Relaxed structures from a DFT study of an adlayer of SiH3 on Si-terminated TaSi2(10-12)

They can include metastable forms and reference structures, such as a clean host or a free molecule. Learned potentials proposed many of the starting structures, and made any amorphous part.

A slab (H30Si70Ta27), relaxed in rev-vdW-DF2 with the first 45 atoms held:
127
Lattice="14.3049 0 0 -4.6427 10.6756 0 0 0 25" pbc="T T F"
Si 10.787 1.638 6
Si 6.519 2.264 6.038
Si -0.298 5.197 6
Si 9.74 5.822 6.038
Si 2.923 8.755 6
Si -1.344 9.381 6.038
Si 13.721 0.529 6.488
Si 2.636 4.087 6.488
Si 5.857 7.646 6.488
Ta 8.317 0.564 6.88
Si 4.068 1.101 6.86
Ta 11.538 4.123 6.88
Si 7.289 4.66 6.86
Ta 0.454 7.681 6.88
Si 10.509 8.218 6.86
Ta 0.257 3.004 7.31
Ta 3.478 6.563 7.31
Ta 6.698 10.121 7.31
Ta 1.67 0.107 7.74
Ta 4.891 3.665 7.74
Ta 8.112 7.224 7.74
Si 9.069 3.049 7.759
Si -2.015 6.607 7.759
Si 1.205 10.166 7.759
Si 12.182 1.921 8.132
Si 1.098 5.48 8.132
Si 4.319 9.038 8.132
Si 6.761 2.045 8.581
Si 2.493 2.671 8.62
Si 9.981 5.604 8.581
Si 5.714 6.229 8.62
Si -1.103 9.162 8.581
Si 8.935 9.788 8.62
Si 9.695 0.936 9.069
Si -1.389 4.494 9.069
Si 1.831 8.053 9.069
Si 0.042 1.508 9.442
Si 3.263 5.067 9.442
Si 6.483 8.625 9.442
Ta 4.291 0.971 9.461
Ta 7.512 4.53 9.461
Ta 10.733 8.088 9.461
Ta 10.536 3.411 9.891
Ta -0.548 6.97 9.891
Ta 2.672 10.528 9.891
Ta 11.945 0.514 10.325
Si 5.036 3.457 10.316
Ta 0.866 4.068 10.337
Si 8.267 7.012 10.296
Ta 4.085 7.632 10.334
Si -2.819 10.581 10.31
Si 8.178 2.297 10.685
Si 11.406 5.859 10.688
Si 0.318 9.419 10.683
Si 9.196 9.592 11.148
Si 2.753 2.485 11.16
Si 12.775 3.107 11.188
Si 5.98 6.05 11.157
Si 1.709 6.639 11.179
Si 4.922 10.191 11.167
Si 5.673 1.322 11.719
Si 8.905 4.858 11.701
Si -2.19 8.435 11.699
Ta 0.253 1.422 12.06
Ta 6.768 8.562 12.128
Si 10.328 1.904 12.211
Ta 3.552 4.984 12.165
Si 2.449 9.021 12.21
Si -0.748 5.454 12.254
Ta 6.484 3.787 12.387
Ta 9.688 7.331 12.392
Ta 3.207 0.261 12.462
Ta 7.939 0.853 12.812
Ta 11.145 4.432 12.824
Ta 0.06 7.994 12.8
Si 12.156 0.362 12.949
Si 1.13 3.99 12.974
Si 4.301 7.536 12.98
Si 7.386 6.235 13.158
Si -3.74 9.784 13.177
Si 4.202 2.643 13.396
Si 8.721 3.218 13.588
Si -2.361 6.799 13.566
Si 0.828 10.361 13.595
Si 12.724 2.568 13.783
Si 1.799 6.293 13.785
Si 5.038 9.808 13.769
H 0.309 1.242 13.91
Si 1.896 1.878 14.003
H 3.705 4.789 13.999
H 6.905 8.329 13.969
Si 5.386 5.477 14.087
Si 8.585 8.963 14.118
H 6.135 3.903 14.223
H 9.231 7.344 14.226
H 2.664 0.199 14.259
H 8.043 1.078 14.749
H 0.111 8.301 14.748
H 11.19 4.747 14.78
Si 6.882 0.107 15.324
Si 9.742 4.296 15.33
Si -1.279 7.75 15.332
H 1.684 1.981 15.478
H 5.215 5.481 15.569
H 8.406 8.904 15.597
H 2.835 9.469 15.714
Si 4.294 2.636 15.827
H 9.164 5.567 15.855
H -1.817 8.964 16.013
Si 13.15 2.183 16.097
Si 5.484 9.795 16.119
Si 2.071 6.257 16.162
H 13.876 0.891 16.308
H 3.913 1.282 16.334
H 5.656 2.977 16.339
H -0.821 6.727 16.315
H 10.151 3.4 16.445
H 3.345 3.639 16.399
H 6.895 10.178 16.408
H 6.571 0.909 16.536
H 3.494 6.134 16.592
H -0.336 3.301 16.665
H 1.574 7.565 16.69
H 9.286 0.159 16.794
H 1.284 5.162 16.807
H 5.224 8.467 16.764
H 11.873 2.117 16.865

A slab (H30Si70Ta27), relaxed in rev-vdW-DF2 with the first 45 atoms held:
127
Lattice="14.3049 0 0 -4.6427 10.6756 0 0 0 25" pbc="T T F"
Si 10.787 1.638 6
Si 6.519 2.264 6.038
Si -0.298 5.197 6
Si 9.74 5.822 6.038
Si 2.923 8.755 6
Si -1.344 9.381 6.038
Si 13.721 0.529 6.488
Si 2.636 4.087 6.488
Si 5.857 7.646 6.488
Ta 8.317 0.564 6.88
Si 4.068 1.101 6.86
Ta 11.538 4.123 6.88
Si 7.289 4.66 6.86
Ta 0.454 7.681 6.88
Si 10.509 8.218 6.86
Ta 0.257 3.004 7.31
Ta 3.478 6.563 7.31
Ta 6.698 10.121 7.31
Ta 1.67 0.107 7.74
Ta 4.891 3.665 7.74
Ta 8.112 7.224 7.74
Si 9.069 3.049 7.759
Si -2.015 6.607 7.759
Si 1.205 10.166 7.759
Si 12.182 1.921 8.132
Si 1.098 5.48 8.132
Si 4.319 9.038 8.132
Si 6.761 2.045 8.581
Si 2.493 2.671 8.62
Si 9.981 5.604 8.581
Si 5.714 6.229 8.62
Si -1.103 9.162 8.581
Si 8.935 9.788 8.62
Si 9.695 0.936 9.069
Si -1.389 4.494 9.069
Si 1.831 8.053 9.069
Si 0.042 1.508 9.442
Si 3.263 5.067 9.442
Si 6.483 8.625 9.442
Ta 4.291 0.971 9.461
Ta 7.512 4.53 9.461
Ta 10.733 8.088 9.461
Ta 10.536 3.411 9.891
Ta -0.548 6.97 9.891
Ta 2.672 10.528 9.891
Ta 11.945 0.514 10.325
Si 5.036 3.457 10.316
Ta 0.866 4.068 10.337
Si 8.266 7.012 10.296
Ta 4.084 7.632 10.334
Si -2.82 10.581 10.31
Si 8.178 2.297 10.685
Si 11.406 5.859 10.688
Si 0.318 9.419 10.683
Si 9.195 9.591 11.147
Si 2.752 2.485 11.161
Si 12.774 3.107 11.187
Si 5.98 6.049 11.158
Si 1.708 6.639 11.179
Si 4.921 10.191 11.168
Si 5.673 1.322 11.719
Si 8.905 4.858 11.701
Si -2.19 8.436 11.698
Ta 0.252 1.421 12.059
Ta 6.766 8.562 12.129
Si 10.328 1.905 12.212
Ta 3.551 4.984 12.165
Si 2.449 9.021 12.213
Si -0.747 5.455 12.254
Ta 6.483 3.787 12.389
Ta 9.688 7.33 12.391
Ta 3.205 0.262 12.462
Ta 7.939 0.854 12.813
Ta 11.145 4.432 12.824
Ta 0.06 7.995 12.8
Si 12.154 0.36 12.947
Si 1.13 3.99 12.974
Si 4.301 7.534 12.977
Si 7.386 6.235 13.158
Si -3.74 9.783 13.175
Si 4.2 2.643 13.397
Si 8.721 3.219 13.59
Si -2.361 6.8 13.566
Si 0.826 10.363 13.595
Si 12.721 2.565 13.782
Si 1.798 6.293 13.784
Si 5.034 9.804 13.773
H 0.304 1.244 13.909
Si 1.892 1.877 14.004
H 3.704 4.789 13.999
H 6.905 8.33 13.97
Si 5.385 5.477 14.087
Si 8.586 8.963 14.117
H 6.132 3.902 14.225
H 9.231 7.343 14.225
H 2.66 0.198 14.259
H 8.048 1.078 14.749
H 0.11 8.303 14.749
H 11.192 4.75 14.779
Si 6.875 0.122 15.325
Si 9.745 4.299 15.33
Si -1.283 7.755 15.332
H 1.673 1.979 15.478
H 5.211 5.486 15.569
H 8.412 8.907 15.597
H 2.815 9.483 15.727
Si 4.28 2.641 15.83
H 9.167 5.571 15.854
H -1.821 8.971 16.008
Si 13.107 2.136 16.093
Si 5.442 9.746 16.131
Si 2.059 6.246 16.163
H 13.866 0.86 16.283
H 3.908 1.283 16.336
H 5.636 2.993 16.349
H -0.828 6.735 16.319
H 10.159 3.407 16.447
H 3.319 3.635 16.395
H 6.566 0.936 16.529
H 6.866 10.036 16.46
H 3.477 6.102 16.601
H -0.43 3.258 16.721
H 1.574 7.558 16.692
H 9.291 0.151 16.799
H 11.811 2.003 16.82
H 1.253 5.157 16.797
H 5.087 8.429 16.752

A slab (H30Si70Ta27), relaxed in rev-vdW-DF2 with the first 45 atoms held:
127
Lattice="14.3049 0 0 -4.6427 10.6756 0 0 0 25" pbc="T T F"
Si 10.787 1.638 6
Si 6.519 2.264 6.038
Si -0.298 5.197 6
Si 9.74 5.822 6.038
Si 2.923 8.755 6
Si -1.344 9.381 6.038
Si 13.721 0.529 6.488
Si 2.636 4.087 6.488
Si 5.857 7.646 6.488
Ta 8.317 0.564 6.88
Si 4.068 1.101 6.86
Ta 11.538 4.123 6.88
Si 7.289 4.66 6.86
Ta 0.454 7.681 6.88
Si 10.509 8.218 6.86
Ta 0.257 3.004 7.31
Ta 3.478 6.563 7.31
Ta 6.698 10.121 7.31
Ta 1.67 0.107 7.74
Ta 4.891 3.665 7.74
Ta 8.112 7.224 7.74
Si 9.069 3.049 7.759
Si -2.015 6.607 7.759
Si 1.205 10.166 7.759
Si 12.182 1.921 8.132
Si 1.098 5.48 8.132
Si 4.319 9.038 8.132
Si 6.761 2.045 8.581
Si 2.493 2.671 8.62
Si 9.981 5.604 8.581
Si 5.714 6.229 8.62
Si -1.103 9.162 8.581
Si 8.935 9.788 8.62
Si 9.695 0.936 9.069
Si -1.389 4.494 9.069
Si 1.831 8.053 9.069
Si 0.042 1.508 9.442
Si 3.263 5.067 9.442
Si 6.483 8.625 9.442
Ta 4.291 0.971 9.461
Ta 7.512 4.53 9.461
Ta 10.733 8.088 9.461
Ta 10.536 3.411 9.891
Ta -0.548 6.97 9.891
Ta 2.672 10.528 9.891
Ta 11.952 0.519 10.322
Si 5.036 3.455 10.319
Ta 0.849 4.061 10.284
Si 8.268 7.011 10.324
Ta 4.086 7.623 10.328
Si -2.812 10.584 10.3
Si 8.188 2.315 10.707
Si 11.394 5.865 10.691
Si 0.318 9.424 10.699
Si 5.951 6.016 11.129
Si 9.212 9.608 11.14
Si 12.756 3.077 11.169
Si 1.69 6.655 11.182
Si 4.939 10.215 11.175
Si 2.679 2.456 11.255
Si 5.655 1.35 11.724
Si -2.168 8.511 11.654
Si 8.89 4.891 11.81
Ta 0.262 1.437 11.977
Ta 3.46 4.964 12.005
Si -0.702 5.454 12.138
Ta 6.772 8.546 12.131
Si 2.514 9.003 12.219
Si 10.342 1.922 12.278
Ta 3.256 0.221 12.433
Ta 6.469 3.807 12.437
Ta 9.744 7.392 12.404
Ta 7.934 0.86 12.804
Si 12.21 0.417 12.94
Si 1.031 3.83 12.907
Ta 11.186 4.445 12.864
Si 4.38 7.451 12.949
Ta 0.076 7.981 12.855
Si 4.092 2.756 13.222
Si -3.74 9.903 13.175
Si 7.343 6.211 13.289
Si -2.275 6.849 13.515
Si 0.906 10.353 13.537
Si 12.907 2.648 13.765
Si 8.738 3.201 13.764
Si 1.683 6.024 13.767
Si 4.913 9.704 13.762
Si 4.981 5.272 14.014
H 6.888 8.329 13.959
Si 8.55 8.997 14.076
H 9.328 7.421 14.236
H 6.042 3.773 14.258
H 2.859 0.107 14.352
H 10.599 4.304 14.645
H 8.062 1.003 14.73
H 0.371 8.417 14.698
H 7.506 6.186 14.791
Si 3.078 1.598 14.934
Si 6.589 0.68 15.299
H 1.693 1.978 15.338
Si -1.107 7.872 15.282
Si 11.499 5.476 15.354
H 4.857 5.401 15.496
H 8.338 9.053 15.555
H 6.113 1.991 15.806
H -1.817 9.049 15.867
Si 13.161 1.994 16.032
H 13.805 0.647 16.115
H 3.877 1.245 16.145
Si 1.922 5.463 16.064
H 10.415 6.19 16.09
Si 5.124 9.121 16.057
Si 8.657 3.414 16.157
H 2.768 4.235 16.21
H 6.064 7.966 16.204
H -1.886 4.809 16.319
H -0.552 7.053 16.396
H 2.326 10.449 16.418
H 11.79 1.908 16.633
H 7.557 4.33 16.598
H 3.807 8.708 16.627
H 0.606 5.162 16.703
H 8.443 2.082 16.806
H 9.932 3.92 16.754
H 2.563 6.572 16.839
H -0.333 2.94 16.858
H 5.639 10.275 16.863

A slab (H30Si70Ta27), relaxed in rev-vdW-DF2 with the first 45 atoms held:
127
Lattice="14.3049 0 0 -4.6427 10.6756 0 0 0 25" pbc="T T F"
Si 10.787 1.638 6
Si 6.519 2.264 6.038
Si -0.298 5.197 6
Si 9.74 5.822 6.038
Si 2.923 8.755 6
Si -1.344 9.381 6.038
Si 13.721 0.529 6.488
Si 2.636 4.087 6.488
Si 5.857 7.646 6.488
Ta 8.317 0.564 6.88
Si 4.068 1.101 6.86
Ta 11.538 4.123 6.88
Si 7.289 4.66 6.86
Ta 0.454 7.681 6.88
Si 10.509 8.218 6.86
Ta 0.257 3.004 7.31
Ta 3.478 6.563 7.31
Ta 6.698 10.121 7.31
Ta 1.67 0.107 7.74
Ta 4.891 3.665 7.74
Ta 8.112 7.224 7.74
Si 9.069 3.049 7.759
Si -2.015 6.607 7.759
Si 1.205 10.166 7.759
Si 12.182 1.921 8.132
Si 1.098 5.48 8.132
Si 4.319 9.038 8.132
Si 6.761 2.045 8.581
Si 2.493 2.671 8.62
Si 9.981 5.604 8.581
Si 5.714 6.229 8.62
Si -1.103 9.162 8.581
Si 8.935 9.788 8.62
Si 9.695 0.936 9.069
Si -1.389 4.494 9.069
Si 1.831 8.053 9.069
Si 0.042 1.508 9.442
Si 3.263 5.067 9.442
Si 6.483 8.625 9.442
Ta 4.291 0.971 9.461
Ta 7.512 4.53 9.461
Ta 10.733 8.088 9.461
Ta 10.536 3.411 9.891
Ta -0.548 6.97 9.891
Ta 2.672 10.528 9.891
Ta 11.944 0.511 10.319
Si 5.038 3.455 10.324
Ta 0.867 4.066 10.339
Si 8.267 7.013 10.301
Ta 4.082 7.625 10.32
Si -2.819 10.582 10.31
Si 8.177 2.301 10.687
Si 11.405 5.864 10.69
Si 0.319 9.422 10.689
Si 9.194 9.586 11.141
Si 2.756 2.485 11.166
Si 12.774 3.112 11.185
Si 5.984 6.041 11.153
Si 1.703 6.639 11.182
Si 4.921 10.193 11.167
Si 5.681 1.318 11.718
Si 8.902 4.863 11.701
Si -2.188 8.436 11.701
Ta 0.246 1.42 12.046
Ta 6.756 8.559 12.115
Si 10.33 1.912 12.209
Ta 3.544 4.983 12.164
Si 2.462 9.023 12.226
Si -0.743 5.46 12.26
Ta 6.476 3.783 12.41
Ta 9.68 7.337 12.408
Ta 3.21 0.26 12.46
Ta 7.952 0.853 12.811
Ta 11.146 4.441 12.825
Ta 0.066 8.005 12.815
Si 12.155 0.364 12.926
Si 4.309 7.496 12.933
Si 1.132 3.974 12.98
Si 7.38 6.236 13.161
Si -3.748 9.787 13.168
Si 4.172 2.652 13.428
Si 8.728 3.23 13.585
Si -2.362 6.808 13.573
Si 0.85 10.38 13.606
Si 12.711 2.56 13.774
Si 1.774 6.269 13.786
Si 4.942 9.706 13.785
H 0.263 1.244 13.887
H 6.91 8.327 13.945
Si 1.868 1.843 14.002
H 3.693 4.8 14.001
Si 5.377 5.482 14.084
Si 8.553 9.009 14.106
H 2.655 0.163 14.25
H 6.109 3.892 14.253
H 9.195 7.393 14.251
H 8.164 1.08 14.722
H 11.201 4.757 14.777
H 0.112 8.325 14.761
Si 6.761 0.534 15.327
Si 9.755 4.303 15.331
Si -1.293 7.79 15.334
H 1.593 1.867 15.468
H 5.179 5.557 15.558
H 8.332 9.069 15.582
Si 4.028 2.786 15.875
H 9.178 5.573 15.86
H -1.845 9.016 15.98
H 6.424 1.741 16.122
Si 13.013 2.064 16.083
Si 5.239 9.148 16.093
Si 2.01 6.263 16.169
H 6.298 8.101 16.231
H 2.579 10.122 16.231
H 13.861 0.846 16.273
H 2.872 3.633 16.292
H -0.848 6.793 16.348
H 3.832 1.408 16.426
H 10.178 3.412 16.445
H 5.239 3.39 16.506
H 1.627 7.635 16.628
H 11.689 1.78 16.71
H 3.396 6.004 16.655
H 4.005 8.576 16.704
H -0.662 3.212 16.809
H 1.09 5.276 16.814
H 5.64 10.347 16.897

A slab (H36Si72Ta27), relaxed in rev-vdW-DF2 with the first 45 atoms held:
135
Lattice="14.3049 0 0 -4.6427 10.6756 0 0 0 25" pbc="T T F"
Si 10.787 1.638 6
Si 6.519 2.264 6.038
Si -0.298 5.197 6
Si 9.74 5.822 6.038
Si 2.923 8.755 6
Si -1.344 9.381 6.038
Si 13.721 0.529 6.488
Si 2.636 4.087 6.488
Si 5.857 7.646 6.488
Ta 8.317 0.564 6.88
Si 4.068 1.101 6.86
Ta 11.538 4.123 6.88
Si 7.289 4.66 6.86
Ta 0.454 7.681 6.88
Si 10.509 8.218 6.86
Ta 0.257 3.004 7.31
Ta 3.478 6.563 7.31
Ta 6.698 10.121 7.31
Ta 1.67 0.107 7.74
Ta 4.891 3.665 7.74
Ta 8.112 7.224 7.74
Si 9.069 3.049 7.759
Si -2.015 6.607 7.759
Si 1.205 10.166 7.759
Si 12.182 1.921 8.132
Si 1.098 5.48 8.132
Si 4.319 9.038 8.132
Si 6.761 2.045 8.581
Si 2.493 2.671 8.62
Si 9.981 5.604 8.581
Si 5.714 6.229 8.62
Si -1.103 9.162 8.581
Si 8.935 9.788 8.62
Si 9.695 0.936 9.069
Si -1.389 4.494 9.069
Si 1.831 8.053 9.069
Si 0.042 1.508 9.442
Si 3.263 5.067 9.442
Si 6.483 8.625 9.442
Ta 4.291 0.971 9.461
Ta 7.512 4.53 9.461
Ta 10.733 8.088 9.461
Ta 10.536 3.411 9.891
Ta -0.548 6.97 9.891
Ta 2.672 10.528 9.891
Ta 11.949 0.516 10.345
Si 5.034 3.446 10.311
Ta 0.865 4.075 10.345
Si 8.255 7.004 10.311
Ta 4.086 7.633 10.344
Si -2.83 10.563 10.312
Si 8.183 2.296 10.678
Si 11.404 5.855 10.678
Si 0.319 9.414 10.678
Si 2.741 2.477 11.133
Si 5.963 6.035 11.133
Si 9.183 9.594 11.133
Si 12.781 3.088 11.168
Si 1.697 6.646 11.168
Si 4.917 10.205 11.169
Si 5.674 1.32 11.717
Si 8.895 4.879 11.717
Si -2.189 8.437 11.716
Ta 0.26 1.387 12.095
Ta 3.481 4.945 12.095
Ta 6.702 8.503 12.095
Si 10.31 1.902 12.212
Si -0.774 5.461 12.213
Si 2.446 9.019 12.21
Ta 3.254 0.256 12.412
Ta 6.475 3.814 12.412
Ta 9.695 7.372 12.411
Ta 7.923 0.858 12.796
Ta 11.144 4.417 12.796
Ta 0.06 7.976 12.796
Si 12.132 0.419 13.008
Si 1.047 3.978 13.007
Si 4.268 7.536 13.007
Si 4.247 2.654 13.382
Si 7.469 6.212 13.383
Si -3.616 9.77 13.382
Si 8.696 3.215 13.604
Si -2.389 6.774 13.604
Si 0.833 10.333 13.604
Si 12.987 2.831 13.772
Si 1.901 6.388 13.771
Si 5.121 9.946 13.772
H 0.329 1.243 13.938
Si 1.972 1.884 13.939
H 3.548 4.802 13.937
Si 5.193 5.443 13.939
H 6.77 8.361 13.937
Si 8.414 9.001 13.939
H 3.01 0.283 14.222
H 6.233 3.838 14.221
H 9.452 7.398 14.221
H 8.022 1.127 14.715
H 11.244 4.684 14.715
H 0.158 8.242 14.716
Si 6.85 0.197 15.329
Si 10.071 3.754 15.328
Si -1.014 7.311 15.328
H 1.797 1.872 15.418
H 5.018 5.429 15.418
H 8.239 8.989 15.418
H 10.697 2.494 15.818
Si 4.249 2.711 15.824
H -0.389 6.049 15.817
Si 7.472 6.268 15.825
H 2.838 9.614 15.82
Si -3.614 9.825 15.824
Si -0.987 2.866 16.157
Si 2.234 6.427 16.155
Si 5.456 9.985 16.156
H 0.008 0.116 16.329
H 3.229 3.677 16.33
H 6.451 7.235 16.328
H 3.927 1.353 16.36
H 5.576 3.134 16.364
H 7.148 4.911 16.361
H 8.798 6.691 16.365
H 10.37 8.468 16.361
H -2.287 10.249 16.363
H 6.519 1.087 16.472
H 9.74 4.644 16.472
H -1.345 8.2 16.473
H 9.401 0.545 16.64
H 0.445 3.007 16.561
H -1.685 4.101 16.642
H 3.665 6.572 16.558
H 1.533 7.659 16.641
H 6.888 10.124 16.559
H 12.742 1.7 16.89
H 1.661 5.259 16.889
H 4.878 8.82 16.891

A slab (H36Si72Ta27), relaxed in rev-vdW-DF2 with the first 45 atoms held:
135
Lattice="14.3049 0 0 -4.6427 10.6756 0 0 0 25" pbc="T T F"
Si 10.787 1.638 6
Si 6.519 2.264 6.038
Si -0.298 5.197 6
Si 9.74 5.822 6.038
Si 2.923 8.755 6
Si -1.344 9.381 6.038
Si 13.721 0.529 6.488
Si 2.636 4.087 6.488
Si 5.857 7.646 6.488
Ta 8.317 0.564 6.88
Si 4.068 1.101 6.86
Ta 11.538 4.123 6.88
Si 7.289 4.66 6.86
Ta 0.454 7.681 6.88
Si 10.509 8.218 6.86
Ta 0.257 3.004 7.31
Ta 3.478 6.563 7.31
Ta 6.698 10.121 7.31
Ta 1.67 0.107 7.74
Ta 4.891 3.665 7.74
Ta 8.112 7.224 7.74
Si 9.069 3.049 7.759
Si -2.015 6.607 7.759
Si 1.205 10.166 7.759
Si 12.182 1.921 8.132
Si 1.098 5.48 8.132
Si 4.319 9.038 8.132
Si 6.761 2.045 8.581
Si 2.493 2.671 8.62
Si 9.981 5.604 8.581
Si 5.714 6.229 8.62
Si -1.103 9.162 8.581
Si 8.935 9.788 8.62
Si 9.695 0.936 9.069
Si -1.389 4.494 9.069
Si 1.831 8.053 9.069
Si 0.042 1.508 9.442
Si 3.263 5.067 9.442
Si 6.483 8.625 9.442
Ta 4.291 0.971 9.461
Ta 7.512 4.53 9.461
Ta 10.733 8.088 9.461
Ta 10.536 3.411 9.891
Ta -0.548 6.97 9.891
Ta 2.672 10.528 9.891
Ta 11.949 0.516 10.344
Si 5.034 3.446 10.311
Ta 0.865 4.075 10.344
Si 8.254 7.004 10.311
Ta 4.086 7.633 10.344
Si -2.83 10.563 10.311
Si 8.183 2.296 10.678
Si 11.404 5.855 10.678
Si 0.32 9.413 10.678
Si 2.742 2.477 11.133
Si 5.962 6.035 11.133
Si 9.184 9.593 11.133
Si 12.781 3.088 11.168
Si 1.697 6.646 11.168
Si 4.918 10.205 11.168
Si 5.675 1.32 11.716
Si 8.896 4.878 11.716
Si -2.189 8.437 11.717
Ta 0.26 1.386 12.095
Ta 3.481 4.945 12.095
Ta 6.702 8.504 12.095
Si 10.311 1.902 12.211
Si -0.774 5.461 12.211
Si 2.447 9.019 12.211
Ta 3.255 0.255 12.411
Ta 6.476 3.813 12.411
Ta 9.696 7.372 12.411
Ta 7.924 0.858 12.796
Ta 11.144 4.416 12.796
Ta 0.06 7.975 12.796
Si 12.132 0.42 13.008
Si 1.047 3.979 13.009
Si 4.268 7.537 13.009
Si 4.248 2.654 13.382
Si 7.469 6.213 13.382
Si -3.614 9.771 13.382
Si 8.697 3.215 13.604
Si -2.387 6.773 13.604
Si 0.833 10.332 13.604
Si 12.994 2.839 13.772
Si 1.911 6.399 13.772
Si 5.13 9.956 13.772
H 0.328 1.242 13.937
Si 1.973 1.885 13.938
H 3.55 4.8 13.937
Si 5.194 5.443 13.939
H 6.771 8.36 13.937
Si 8.416 9.003 13.938
H 3.013 0.28 14.22
H 6.231 3.841 14.221
H 9.451 7.399 14.22
H 8.024 1.124 14.715
H 11.244 4.685 14.714
H 0.16 8.24 14.715
Si 6.853 0.192 15.328
Si 10.073 3.753 15.328
Si -1.011 7.309 15.328
H 1.798 1.87 15.417
H 5.019 5.427 15.418
H 8.242 8.988 15.417
H 10.7 2.493 15.818
Si 4.252 2.704 15.823
H -0.381 6.05 15.815
Si 7.472 6.266 15.824
H 2.837 9.606 15.815
Si -3.611 9.823 15.824
Si -0.981 2.87 16.157
Si 2.24 6.427 16.157
Si 5.461 9.986 16.157
H 0.011 0.111 16.335
H 3.233 3.669 16.334
H 6.45 7.229 16.332
H 3.932 1.345 16.355
H 5.58 3.128 16.36
H 7.152 4.906 16.355
H 8.798 6.692 16.364
H 10.375 8.463 16.355
H -2.284 10.248 16.362
H 6.523 1.079 16.474
H 9.742 4.644 16.471
H -1.341 8.197 16.474
H 9.404 0.544 16.644
H 0.45 3.009 16.564
H -1.679 4.103 16.644
H 3.671 6.565 16.566
H 1.541 7.659 16.647
H 6.891 10.125 16.564
H 12.746 1.702 16.885
H 1.661 5.257 16.884
H 4.882 8.818 16.884

A slab (H36Si72Ta27), relaxed in rev-vdW-DF2 with the first 45 atoms held:
135
Lattice="14.3049 0 0 -4.6427 10.6756 0 0 0 25" pbc="T T F"
Si 10.787 1.638 6
Si 6.519 2.264 6.038
Si -0.298 5.197 6
Si 9.74 5.822 6.038
Si 2.923 8.755 6
Si -1.344 9.381 6.038
Si 13.721 0.529 6.488
Si 2.636 4.087 6.488
Si 5.857 7.646 6.488
Ta 8.317 0.564 6.88
Si 4.068 1.101 6.86
Ta 11.538 4.123 6.88
Si 7.289 4.66 6.86
Ta 0.454 7.681 6.88
Si 10.509 8.218 6.86
Ta 0.257 3.004 7.31
Ta 3.478 6.563 7.31
Ta 6.698 10.121 7.31
Ta 1.67 0.107 7.74
Ta 4.891 3.665 7.74
Ta 8.112 7.224 7.74
Si 9.069 3.049 7.759
Si -2.015 6.607 7.759
Si 1.205 10.166 7.759
Si 12.182 1.921 8.132
Si 1.098 5.48 8.132
Si 4.319 9.038 8.132
Si 6.761 2.045 8.581
Si 2.493 2.671 8.62
Si 9.981 5.604 8.581
Si 5.714 6.229 8.62
Si -1.103 9.162 8.581
Si 8.935 9.788 8.62
Si 9.695 0.936 9.069
Si -1.389 4.494 9.069
Si 1.831 8.053 9.069
Si 0.042 1.508 9.442
Si 3.263 5.067 9.442
Si 6.483 8.625 9.442
Ta 4.291 0.971 9.461
Ta 7.512 4.53 9.461
Ta 10.733 8.088 9.461
Ta 10.536 3.411 9.891
Ta -0.548 6.97 9.891
Ta 2.672 10.528 9.891
Ta 11.95 0.509 10.339
Si 5.034 3.445 10.317
Ta 0.864 4.075 10.342
Si 8.252 7.008 10.309
Ta 4.084 7.632 10.342
Si -2.828 10.556 10.316
Si 8.185 2.302 10.684
Si 11.406 5.862 10.669
Si 0.317 9.413 10.683
Si 2.742 2.476 11.136
Si 5.957 6.029 11.132
Si 9.184 9.59 11.134
Si 12.788 3.079 11.16
Si 1.692 6.641 11.17
Si 4.914 10.194 11.164
Si 5.676 1.317 11.721
Si 8.876 4.905 11.695
Si -2.198 8.418 11.746
Ta 0.26 1.381 12.093
Ta 3.477 4.944 12.1
Ta 6.697 8.497 12.098
Si 10.341 1.867 12.195
Si -0.786 5.467 12.223
Si 2.446 9.022 12.213
Ta 3.257 0.251 12.416
Ta 6.487 3.808 12.416
Ta 9.7 7.365 12.411
Ta 7.931 0.863 12.802
Ta 11.117 4.382 12.756
Ta 0.059 7.975 12.802
Si 12.153 0.413 13.012
Si 1.033 3.977 13.005
Si 4.267 7.531 13.01
Si 4.253 2.657 13.39
Si 7.474 6.217 13.389
Si -3.617 9.77 13.381
Si 8.759 3.217 13.574
Si 0.834 10.332 13.616
Si -2.432 6.696 13.663
Si 13.002 2.889 13.779
Si 1.974 6.486 13.781
Si 5.188 10.032 13.773
H 0.33 1.234 13.932
Si 1.968 1.889 13.934
H 3.541 4.809 13.943
Si 5.198 5.433 13.934
H 6.755 8.369 13.94
Si 8.412 8.988 13.939
H 3 0.285 14.225
H 6.274 3.811 14.226
H 9.489 7.396 14.225
H 8.054 1.143 14.705
H 0.14 8.248 14.717
H 8.762 3.473 15.174
Si 10.491 3.975 15.199
Si 6.857 0.237 15.327
Si -1.028 7.314 15.339
H 1.782 1.88 15.413
H 5.034 5.418 15.414
H 8.234 8.963 15.417
Si 4.224 2.729 15.832
Si 7.486 6.268 15.834
Si -3.631 9.835 15.822
H 10.69 2.645 15.869
H -0.363 6.083 15.851
H 2.846 9.675 15.863
Si -0.952 2.909 16.154
Si 2.277 6.483 16.168
Si 5.506 10.054 16.157
H -0.016 0.128 16.308
H 3.186 3.688 16.315
H 10.123 4.936 16.285
H 6.436 7.199 16.343
H 6.52 1.169 16.434
H 3.91 1.37 16.371
H 5.537 3.172 16.389
H 7.204 4.895 16.357
H 8.796 6.723 16.384
H 10.352 8.482 16.368
H -2.311 10.27 16.37
H -1.363 8.219 16.47
H 9.457 0.619 16.635
H 0.46 3.125 16.592
H -1.708 4.14 16.587
H 3.703 6.604 16.596
H 6.935 10.175 16.577
H 1.579 7.718 16.652
H 12.789 1.758 16.919
H 1.678 5.315 16.881
H 4.912 8.886 16.875
